Relaxed structures: Fm-3m Mg2Ge(110) on I41/a HfGeO4(112)

3 cells of Mg2Ge(110) on 2 of HfGeO4(112), with [001] along [11-1]; the film is strained by +1.9% and −1.5% in the plane and +0.0% along its normal. The learned potential PET-MAD placed the film on the substrate, for up to three pairs of terminations. DFT then relaxed up to 6 Å on each side of the interface, with the rest of the substrate held and the rest of the film rigid, and the same atoms of each slab alone.

The interface (58 Ge, 28 Hf, 60 Mg and 112 O atoms), relaxed in r2SCAN+rVV10:
258
Lattice="6.2493 0 0 0 13.7055 0 0 0 56" pbc="T T F"
O 2.695 5.784 7.401
O 2.695 12.637 7.401
O 4.712 3.279 7.67
O 4.712 10.131 7.67
O 2.474 1.771 7.844
O 2.474 8.624 7.844
O 5.192 0.227 8.026
O 5.192 7.08 8.026
Ge 4.273 1.759 8.392
O 0.428 4.764 8.381
Hf 4.267 5.142 8.446
Ge 4.273 8.611 8.392
O 0.428 11.617 8.381
Hf 4.267 11.995 8.446
Hf 1.325 6.735 8.512
Hf 1.325 13.588 8.512
Ge 1.375 3.243 8.593
Ge 1.375 10.096 8.593
O 0.533 1.866 9.253
O 0.533 8.719 9.253
O 2.748 3.931 9.417
O 2.748 10.784 9.417
O 3.033 6.616 9.672
O 3.033 13.468 9.672
O 4.401 2.028 10.189
O 4.401 8.881 10.189
O 4.696 4.81 10.549
O 0.507 6.568 10.535
O 4.696 11.662 10.549
O 0.507 13.42 10.535
O 0.866 3.599 11.168
O 0.866 10.452 11.168
Hf 6.183 1.688 11.329
Hf 6.183 8.541 11.329
Ge 3.097 0.02 11.401
Hf 3.118 3.423 11.39
Ge 6.217 5.102 11.376
Ge 3.097 6.873 11.401
Hf 3.118 10.276 11.39
Ge 6.217 11.954 11.376
O 2.163 1.508 11.572
O 2.163 8.361 11.572
O 2.57 5.347 12.122
O 2.57 12.199 12.122
O 4.657 0.341 12.162
O 4.657 7.194 12.162
O 4.883 3.101 12.496
O 4.883 9.954 12.496
O 0.089 5.466 13.107
O 0.089 12.319 13.107
O 0.308 1.386 13.442
O 0.308 8.239 13.442
O 2.402 3.226 13.487
O 2.402 10.079 13.487
O 2.761 0.2 14.034
O 2.761 7.053 14.034
Hf 4.984 0 14.234
Ge 1.86 1.713 14.234
Ge 4.984 3.426 14.234
Hf 1.86 5.139 14.234
Hf 4.984 6.853 14.234
Ge 1.86 8.566 14.234
Ge 4.984 10.279 14.234
Hf 1.86 11.992 14.234
O 4.083 4.939 14.434
O 4.083 11.792 14.434
O 4.442 1.913 14.98
O 0.287 3.753 15.025
O 4.442 8.766 14.98
O 0.287 10.606 15.025
O 0.506 6.526 15.36
O 0.506 13.379 15.36
O 1.967 2.04 15.972
O 1.967 8.893 15.972
O 2.187 4.813 16.307
O 2.187 11.665 16.307
O 4.281 6.652 16.352
O 4.281 13.505 16.352
O 4.639 3.627 16.899
O 4.639 10.479 16.899
Ge 0.614 0 17.099
Hf 3.738 1.713 17.099
Hf 0.614 3.426 17.099
Ge 3.738 5.139 17.099
Ge 0.614 6.853 17.099
Hf 3.738 8.566 17.099
Hf 0.614 10.279 17.099
Ge 3.738 11.992 17.099
O 5.962 1.513 17.299
O 5.962 8.366 17.299
O 0.071 5.34 17.846
O 0.071 12.193 17.846
O 2.165 0.327 17.891
O 2.165 7.18 17.891
O 2.385 3.099 18.226
O 2.385 9.952 18.226
O 3.846 5.466 18.838
O 3.846 12.319 18.838
O 4.065 1.386 19.173
O 6.16 3.226 19.218
O 4.065 8.239 19.173
O 6.16 10.079 19.218
O 0.269 0.2 19.765
O 0.269 7.053 19.765
Hf 2.492 0 19.965
Ge 5.617 1.713 19.965
Ge 2.492 3.426 19.965
Hf 5.617 5.139 19.965
Hf 2.492 6.853 19.965
Ge 5.617 8.566 19.965
Ge 2.492 10.279 19.965
Hf 5.617 11.992 19.965
O 1.591 4.939 20.165
O 1.591 11.792 20.165
O 1.949 1.913 20.711
O 1.949 8.766 20.711
O 4.044 3.753 20.756
O 4.044 10.606 20.756
O 4.263 6.526 21.091
O 4.263 13.379 21.091
O 5.744 2.07 21.699
O 5.737 8.905 21.697
O 5.914 4.804 22.021
O 1.793 6.651 22.067
O 5.962 11.657 22.053
O 1.817 13.497 22.117
O 2.135 3.627 22.621
Ge 1.221 5.128 22.742
O 2.159 10.499 22.67
Hf 4.365 3.397 22.845
Ge 4.359 6.876 22.819
Hf 1.268 8.576 22.841
Hf 4.379 10.266 22.846
Ge 4.335 13.699 22.816
Hf 1.261 1.711 22.879
Ge 1.244 12.005 22.877
O 3.467 1.513 23.021
O 3.462 8.38 22.977
O 5.913 0.326 23.529
O 3.819 5.356 23.573
O 5.916 7.2 23.58
O 3.857 12.191 23.608
O 6.101 3.126 24.017
O 6.158 9.935 23.979
O 1.236 5.449 24.47
O 1.379 12.32 24.632
O 1.595 8.182 24.911
O 1.594 1.345 24.972
O 3.598 3.262 24.965
O 3.678 9.983 25.047
Hf 2.973 5.179 25.536
O 4.049 7.04 25.458
Hf 6.174 0.067 25.607
Hf 0.006 6.946 25.643
O 3.946 0.205 25.671
Ge 0.088 10.344 25.69
Hf 3.201 11.872 25.718
Ge 6.207 3.424 25.773
O 5.355 11.802 25.866
Ge 3.067 1.833 25.993
Ge 3.07 8.49 25.981
O 5.285 4.931 26.267
O 5.611 1.943 26.479
O 1.526 3.768 26.499
O 5.835 8.894 26.622
O 1.6 10.646 26.559
O 1.512 6.286 26.781
O 0.704 13.585 27.38
Mg 1.704 4.948 28.247
Mg 4.813 4.947 28.291
Mg 5.388 0.657 28.378
Ge 3.381 2.626 28.431
Mg 5.079 9.489 28.425
Mg 2.004 9.923 28.378
Ge 3.51 7.325 28.491
Ge 3.75 11.899 28.544
Mg 2.09 0.216 28.64
Ge 0.212 5.042 30.515
Mg 1.818 2.719 30.627
Mg 1.88 7.348 30.585
Ge 0.427 9.629 30.642
Mg 5.045 2.658 30.667
Mg 5.1 7.415 30.71
Mg 2.058 11.853 30.734
Mg 5.182 11.931 30.685
Ge 0.416 0.46 30.796
Mg 1.961 0.477 32.941
Mg 5.068 0.466 32.931
Ge 3.466 2.782 32.866
Mg 1.888 5.049 32.857
Mg 5.006 5.034 32.871
Ge 3.479 7.315 32.875
Mg 1.957 9.605 32.911
Mg 5.067 9.639 32.894
Ge 3.528 11.892 32.961
Ge 0.366 0.476 35.149
Mg 1.923 2.76 35.148
Mg 5.054 2.761 35.149
Ge 0.366 5.044 35.149
Mg 1.923 7.328 35.148
Mg 5.054 7.329 35.149
Ge 0.366 9.613 35.149
Mg 1.923 11.897 35.148
Mg 5.054 11.898 35.149
Mg 1.93 0.476 37.391
Mg 5.048 0.476 37.39
Ge 3.491 2.76 37.391
Mg 1.93 5.045 37.391
Mg 5.048 5.044 37.39
Ge 3.491 7.328 37.391
Mg 1.93 9.613 37.391
Mg 5.048 9.613 37.39
Ge 3.491 11.897 37.391
Ge 0.366 0.476 39.633
Mg 1.923 2.76 39.632
Mg 5.054 2.761 39.633
Ge 0.366 5.044 39.633
Mg 1.923 7.328 39.632
Mg 5.054 7.329 39.633
Ge 0.366 9.613 39.633
Mg 1.923 11.897 39.632
Mg 5.054 11.898 39.633
Mg 1.93 0.476 41.875
Mg 5.048 0.476 41.874
Ge 3.491 2.76 41.874
Mg 1.93 5.045 41.875
Mg 5.048 5.044 41.874
Ge 3.491 7.328 41.874
Mg 1.93 9.613 41.875
Mg 5.048 9.613 41.874
Ge 3.491 11.897 41.874
Ge 0.366 0.476 44.116
Mg 1.923 2.76 44.116
Mg 5.054 2.761 44.116
Ge 0.366 5.044 44.116
Mg 1.923 7.328 44.116
Mg 5.054 7.329 44.116
Ge 0.366 9.613 44.116
Mg 1.923 11.897 44.116
Mg 5.054 11.898 44.116
Mg 1.903 0.475 46.384
Mg 5.072 0.474 46.383
Ge 3.489 2.759 46.403
Mg 1.903 5.043 46.384
Mg 5.072 5.043 46.383
Ge 3.489 7.327 46.403
Mg 1.903 9.612 46.384
Mg 5.072 9.611 46.383
Ge 3.489 11.896 46.403
Mg 1.802 2.758 48.525
Mg 5.169 2.755 48.525
Mg 1.802 7.326 48.525
Mg 5.169 7.324 48.525
Mg 1.802 11.895 48.525
Mg 5.169 11.892 48.525
Ge 0.364 0.469 48.635
Ge 0.364 5.038 48.635
Ge 0.364 9.606 48.635

The strained slab of Fm-3m Mg2Ge(110) alone (30 Ge and 60 Mg atoms), relaxed in r2SCAN+rVV10:
90
Lattice="6.2493 0 0 0 13.7055 0 0 0 33.6" pbc="T T F"
Ge 3.496 2.794 6.646
Ge 3.496 7.362 6.646
Ge 3.496 11.931 6.646
Mg 2.053 0.509 6.783
Mg 4.939 0.509 6.784
Mg 2.053 5.077 6.783
Mg 4.939 5.078 6.784
Mg 2.053 9.646 6.783
Mg 4.939 9.646 6.784
Ge 0.372 0.51 8.904
Mg 1.959 2.794 8.928
Mg 5.035 2.794 8.928
Ge 0.372 5.078 8.904
Mg 1.959 7.363 8.928
Mg 5.035 7.363 8.928
Ge 0.372 9.647 8.904
Mg 1.959 11.931 8.928
Mg 5.035 11.931 8.928
Mg 1.95 0.512 11.184
Mg 5.047 0.512 11.185
Ge 3.498 2.796 11.209
Mg 1.95 5.081 11.184
Mg 5.047 5.08 11.185
Ge 3.498 7.365 11.209
Mg 1.95 9.649 11.184
Mg 5.047 9.649 11.185
Ge 3.498 11.933 11.209
Ge 0.375 0.514 13.428
Mg 1.932 2.798 13.427
Mg 5.063 2.799 13.428
Ge 0.375 5.083 13.428
Mg 1.932 7.367 13.427
Mg 5.063 7.367 13.428
Ge 0.375 9.651 13.428
Mg 1.932 11.935 13.427
Mg 5.063 11.936 13.428
Mg 1.938 0.515 15.67
Mg 5.057 0.514 15.669
Ge 3.499 2.798 15.67
Mg 1.938 5.083 15.67
Mg 5.057 5.082 15.669
Ge 3.499 7.367 15.67
Mg 1.938 9.652 15.67
Mg 5.057 9.651 15.669
Ge 3.499 11.935 15.67
Ge 0.375 0.514 17.912
Mg 1.932 2.798 17.911
Mg 5.063 2.799 17.912
Ge 0.375 5.083 17.912
Mg 1.932 7.367 17.911
Mg 5.063 7.367 17.912
Ge 0.375 9.651 17.912
Mg 1.932 11.935 17.911
Mg 5.063 11.936 17.912
Mg 1.938 0.515 20.154
Mg 5.057 0.514 20.153
Ge 3.499 2.798 20.154
Mg 1.938 5.083 20.154
Mg 5.057 5.082 20.153
Ge 3.499 7.367 20.154
Mg 1.938 9.652 20.154
Mg 5.057 9.651 20.153
Ge 3.499 11.935 20.154
Ge 0.375 0.514 22.395
Mg 1.932 2.798 22.395
Mg 5.063 2.799 22.396
Ge 0.375 5.083 22.395
Mg 1.932 7.367 22.395
Mg 5.063 7.367 22.396
Ge 0.375 9.651 22.395
Mg 1.932 11.935 22.395
Mg 5.063 11.936 22.396
Mg 1.912 0.513 24.663
Mg 5.08 0.513 24.662
Ge 3.497 2.797 24.682
Mg 1.912 5.082 24.663
Mg 5.08 5.081 24.662
Ge 3.497 7.366 24.682
Mg 5.08 9.649 24.662
Mg 1.912 9.65 24.663
Ge 3.497 11.934 24.682
Mg 1.81 2.796 26.804
Mg 5.178 2.793 26.804
Mg 1.81 7.365 26.804
Mg 5.178 7.362 26.804
Mg 1.81 11.933 26.804
Mg 5.178 11.931 26.804
Ge 0.372 0.508 26.914
Ge 0.372 5.076 26.914
Ge 0.372 9.645 26.914
